Relaxed crystal structures

Cu6FeO8 (Fm-3m), relaxed in r2SCAN+U+rVV10:
{"group": "Fm-3m", "cell": {"a": 9.034}, "sites": [["Cu", "24d", 0, 0.25, 0.25], ["Fe", "4a", 0, 0, 0], ["O", "32f", 0.1388, 0.1388, 0.1388]]}
